Relaxed surfaces of HgGeTe (P3m1)

Miller indices refer to the conventional cell with roughly a = 4.3 Å, c = 5.7 Å. A slab's termination, or an adsorbate's site, needn't be the most stable one. Unless it was free, the lattice is the bulk crystal's, which may come from another functional.

A (0001) slab (3 Ge, 3 Hg and 3 Te atoms), relaxed in r2SCAN+rVV10 with the first 3 atoms held:
9
Lattice="4.1138 0 0 -2.0569 3.5626 0 0 0 28.5885" pbc="T T F"
Hg 0 0 12.661
Ge 0 2.375 14.408
Te 2.057 1.188 15.928
Hg 0 0 6.82
Ge 0 2.375 8.764
Te 2.057 1.188 10.256
Hg 0 0 18.294
Ge 0 2.375 20.141
Te 2.057 1.188 21.595

A (0001) slab (6 Ge, 6 Hg and 6 Te atoms), relaxed in r2SCAN+rVV10 with the first 8 atoms held:
18
Lattice="4.1138 0 0 0 7.1252 0 0 0 30.8517" pbc="T T F"
Hg 0 0 12.661
Hg 2.057 3.563 12.661
Ge 0 2.375 14.408
Ge 2.057 5.938 14.408
Te 2.057 1.188 15.928
Te 0 4.75 15.928
Hg 0 0 18.191
Hg 2.057 3.563 18.191
Hg 0 7.122 6.935
Ge 0 2.491 8.642
Ge 2.057 5.811 8.743
Te 2.057 1.179 10.009
Te 0 4.756 10.343
Ge 2.057 5.943 20.01
Ge 0 2.364 20.065
Te 2.057 1.158 21.513
Te 0 4.773 21.48
Hg 2.057 3.595 24.28

A (01-12) slab (7 Ge, 7 Hg and 7 Te atoms), relaxed in r2SCAN+rVV10 with the first 9 atoms held:
21
Lattice="4.1138 0 0 0 9.0198 0 0 0 28.4915" pbc="T T F"
Te 0 0.477 11.499
Ge 2.057 7.626 11.971
Hg 0 5.617 12.624
Te 2.057 3.291 13.683
Ge 0 1.421 14.156
Hg 2.057 8.431 14.808
Te 0 6.105 15.868
Ge 2.057 4.235 16.34
Hg 0 2.226 16.993
Te 0 3.706 7.315
Hg 0 8.769 7.35
Ge 2.057 2.038 8.055
Te 2.057 6.717 9.344
Ge 0 4.926 9.803
Hg 2.057 2.838 10.625
Te 2.057 8.89 18.149
Ge 0 6.999 18.508
Hg 2.057 4.992 19.192
Te 0 2.786 20.244
Ge 2.057 1.007 20.683
Hg 0 7.732 21.368

A (01-11) slab (5 Ge, 5 Hg and 5 Te atoms), relaxed in r2SCAN+rVV10 with the first 3 atoms held:
15
Lattice="4.1138 0 0 -2.0569 6.5787 0 0 0 26.4673" pbc="T T F"
Hg 0 3.842 13.12
Ge 2.057 5.954 13.172
Te 2.057 1.296 13.347
Hg 2.057 6.13 6.444
Te 0 3.369 7.412
Ge 2.057 1.579 7.792
Ge 0 3.971 10.133
Te 2.057 5.81 10.241
Hg 2.057 1.821 10.449
Hg 2.057 5.85 16.098
Ge 2.057 1.368 16.221
Te 0 3.249 16.392
Hg 2.057 1.338 19.097
Ge 0 3.57 19.135
Te 2.057 5.413 19.239

A (11-20) slab (8 Ge, 8 Hg and 8 Te atoms), relaxed in r2SCAN+rVV10:
24
Lattice="5.5306 0 0 0 7.1252 0 0 0 28.6581" pbc="T T F"
Te 3.192 5.982 7.05
Hg 0.105 3.699 7.06
Ge 1.578 1.027 7.289
Hg 5.391 7.015 9.008
Te 3.103 2.338 9.11
Ge 1.864 4.872 9.114
Ge 1.718 1.146 11.149
Hg 0.021 3.528 11.192
Te 3.411 5.983 11.19
Te 3.164 2.355 13.26
Ge 1.785 4.765 13.286
Hg 0.02 0.04 13.392
Hg 0.02 3.603 15.266
Ge 1.785 1.202 15.372
Te 3.164 5.917 15.399
Te 3.411 2.421 17.468
Ge 1.718 4.709 17.509
Hg 0.021 7.091 17.466
Ge 1.864 1.309 19.544
Te 3.103 5.901 19.548
Hg 5.391 3.453 19.65
Ge 1.578 4.589 21.369
Hg 0.105 0.137 21.598
Te 3.192 2.419 21.609
